Relaxed structures: P63/mmc C(0001) on Fm-3m SrCl2(111)

4 cells of C(0001) on 1 of SrCl2(111), with [1-210] along [10-1]; the film is strained by +0.2% and +0.2% in the plane and +0.3% along its normal. The learned potential PET-MAD placed the film on the substrate, for up to three pairs of terminations. DFT then relaxed up to 6 Å on each side of the interface, with the rest of the substrate held and the rest of the film rigid, and the same atoms of each slab alone.

The interface (C32Cl10Sr5), relaxed in r2SCAN+rVV10:
47
Lattice="4.923 0 0 -2.4615 4.2634 0 0 0 46.08" pbc="T T F"
Cl 2.463 1.424 6.996
Sr -0.002 2.84 8.098
Cl 0.001 0.001 9.098
Cl -0.001 2.842 11.095
Sr 0 0 12.095
Cl 2.462 1.421 13.1
Cl 0 0 15.11
Sr 2.462 1.421 16.115
Cl 0 2.842 17.119
Cl 2.462 1.421 19.129
Sr 0 2.842 20.134
Cl 2.461 4.262 21.15
Cl 0 2.837 23.15
Sr 2.461 4.257 24.153
Cl 2.461 1.414 25.246
C 1.203 0.611 28.638
C 3.663 0.611 28.638
C 1.2 2.033 28.64
C 3.661 2.033 28.64
C -0.028 2.743 28.639
C 2.433 2.742 28.639
C -0.031 4.165 28.639
C 2.43 4.165 28.636
C 1.211 0.504 32.057
C 3.672 0.504 32.057
C -0.017 1.214 32.056
C 2.444 1.214 32.057
C -0.02 2.636 32.056
C 2.442 2.636 32.057
C -1.248 3.345 32.056
C 1.213 3.345 32.056
C 1.189 0.492 35.429
C 3.65 0.492 35.429
C 1.189 1.913 35.428
C 3.651 1.913 35.428
C -0.042 2.624 35.429
C 2.42 2.624 35.429
C -0.042 4.045 35.428
C 2.42 4.045 35.428
C 1.184 0.48 38.93
C 3.646 0.48 38.93
C -0.047 1.191 38.93
C 2.415 1.191 38.93
C -0.046 2.612 38.93
C 2.415 2.612 38.93
C -1.278 3.322 38.93
C 1.184 3.322 38.93

The strained slab of P63/mmc C(0001) alone (C32), relaxed in r2SCAN+rVV10:
32
Lattice="4.923 0 0 -2.4615 4.2634 0 0 0 24" pbc="T T F"
C 1.171 0.421 6.806
C 3.633 0.421 6.806
C 1.169 1.844 6.805
C 3.63 1.844 6.805
C -0.059 2.553 6.806
C 2.402 2.553 6.806
C -0.062 3.975 6.806
C 2.399 3.975 6.805
C 1.197 0.424 10.271
C 3.658 0.424 10.271
C -0.032 1.133 10.271
C 2.43 1.133 10.271
C -0.034 2.555 10.271
C 2.427 2.556 10.271
C -1.262 3.265 10.271
C 1.199 3.265 10.271
C 1.221 0.434 13.738
C 3.683 0.434 13.738
C 1.221 1.855 13.738
C 3.683 1.855 13.738
C -0.01 2.566 13.738
C 2.452 2.566 13.738
C -0.01 3.986 13.738
C 2.452 3.986 13.738
C 1.216 0.421 17.24
C 3.678 0.421 17.24
C -0.014 1.132 17.24
C 2.447 1.132 17.24
C -0.014 2.553 17.24
C 2.447 2.553 17.24
C -1.245 3.264 17.24
C 1.216 3.264 17.24
